Relaxed surfaces of Pd4SbTe6I (P3m1)

Miller indices refer to the conventional cell with roughly a = 8.1 Å, c = 5.2 Å. A slab's termination, or an adsorbate's site, needn't be the most stable one. Unless it was free, the lattice is the bulk crystal's, which may come from another functional.

A (0001) slab (2 I, 8 Pd, 2 Sb and 12 Te atoms), relaxed in r2SCAN+rVV10 with the first 8 atoms held:
24
Lattice="8.0982 0 0 -4.0491 7.0132 0 0 0 22.5984" pbc="T T F"
Te 0 2.292 10.107
Sb 4.049 2.338 10.074
Te -2.064 5.867 10.107
Te 2.064 5.867 10.107
I 0 4.675 12.492
Te 2.068 1.194 12.754
Te 6.03 1.194 12.754
Te 4.049 4.625 12.754
I 0 4.675 6.946
Te 2.081 1.201 7.469
Te 6.018 1.201 7.469
Te 4.049 4.611 7.469
Pd 0 0 8.733
Pd -2.014 3.513 8.807
Pd 2.014 3.513 8.807
Pd 0 7.001 8.807
Pd 0 0 14.063
Pd -2.017 3.511 14.098
Pd 2.017 3.511 14.098
Pd 0 7.005 14.098
Sb 4.049 2.338 15.298
Te 0 2.31 15.483
Te -2.049 5.858 15.483
Te 2.049 5.858 15.483

A (0001) slab (4 I, 16 Pd, 4 Sb and 24 Te atoms), relaxed in r2SCAN+rVV10 with the first 16 atoms held:
48
Lattice="8.0982 0 0 0 14.0265 0 0 0 24.9837" pbc="T T F"
I 0 4.675 12.492
I 4.049 11.689 12.492
Te 2.068 1.194 12.754
Te 6.03 1.194 12.754
Te 4.049 4.625 12.754
Te 1.981 8.207 12.754
Te 6.117 8.207 12.754
Te 0 11.638 12.754
Pd 0 0 14.051
Pd 4.049 0.006 14.132
Pd 2.03 3.504 14.132
Pd 6.068 3.504 14.132
Pd 0 7.019 14.132
Pd 4.049 7.013 14.051
Pd 2.019 10.517 14.132
Pd 6.079 10.517 14.132
I 4.049 11.697 6.841
Te 2.056 1.233 7.379
Te 6.042 1.233 7.379
Te 4.049 4.628 7.384
Te 1.952 8.183 7.386
Te 6.146 8.183 7.386
Te 0 11.636 7.37
Pd 0 0 8.661
Pd 4.049 7.023 8.657
Pd 2.032 10.53 8.702
Pd 6.066 10.53 8.702
Pd 4.049 13.998 8.686
Pd 2.056 3.498 8.764
Pd 6.042 3.498 8.764
Pd 0 7.04 8.773
Sb 4.049 2.228 10.026
Te 0 2.358 9.979
Te 2.021 5.852 9.982
Te 6.077 5.852 9.982
Te 4.049 9.325 10.019
Sb 0 9.454 10.04
Te 2.002 12.855 10.011
Te 6.096 12.855 10.011
Sb 4.049 2.344 15.339
Sb 0 9.345 15.326
Te 0 2.33 15.53
Te 2.061 5.85 15.497
Te 6.037 5.85 15.497
Te 4.049 9.314 15.504
Te 1.989 12.889 15.496
Te 6.11 12.889 15.496
I 0 4.519 17.865

A (01-12) slab (5 I, 20 Pd, 5 Sb and 30 Te atoms), relaxed in r2SCAN+rVV10 with the first 24 atoms held:
60
Lattice="8.0982 0 0 0 15.0128 0 0 0 27.1981" pbc="T T F"
Te 2.064 11.925 11.332
Te 6.034 11.925 11.332
Pd 2.019 7.108 11.75
Pd 6.079 7.108 11.75
Te 2.068 2.222 12.14
Te 6.03 2.222 12.14
Sb 0 8.659 12.544
Te 4.049 8.713 12.558
Pd 0 3.8 12.926
Pd 4.049 3.823 13.004
I 0 13.889 13.136
Te 4.049 14.03 13.363
Te 1.985 5.372 13.832
Te 6.113 5.372 13.832
Pd 2.03 0.556 14.25
Pd 6.068 0.556 14.25
Te 1.981 10.683 14.64
Te 6.117 10.683 14.64
Sb 4.049 2.106 15.044
Te 0 2.161 15.058
Pd 4.049 12.26 15.426
Pd 0 12.283 15.504
I 4.049 7.336 15.636
Te 0 7.477 15.863
Te 2.054 0.353 7.249
Te 6.044 0.353 7.249
I 0 11.877 7.973
Pd 0 1.782 8.18
Pd 4.049 1.834 8.188
Te 4.049 12.141 8.419
Te 2.001 3.332 8.859
Te 6.097 3.332 8.859
Pd 2.017 13.638 9.311
Pd 6.081 13.638 9.311
Te 1.959 8.791 9.682
Te 6.139 8.791 9.682
Te 0 0.128 10.225
Sb 4.049 0.112 10.162
I 4.049 5.541 10.496
Pd 0 10.404 10.505
Pd 4.049 10.356 10.451
Te 0 5.537 10.878
Te 2.042 13.815 16.363
Te 6.056 13.815 16.363
Pd 2.03 9.007 16.728
Pd 6.068 9.007 16.728
Te 2.037 4.209 16.971
Te 6.061 4.209 16.971
Sb 0 10.516 17.457
Te 4.049 10.622 17.595
Pd 4.049 5.743 17.864
Pd 0 5.754 17.867
Te 4.049 1.001 18.274
Te 2.018 7.294 18.837
Te 6.08 7.294 18.837
I 0 0.419 18.938
Pd 1.915 2.452 18.916
Pd 6.183 2.452 18.916
Sb 4.049 3.808 19.677
Te 0 4.008 19.912
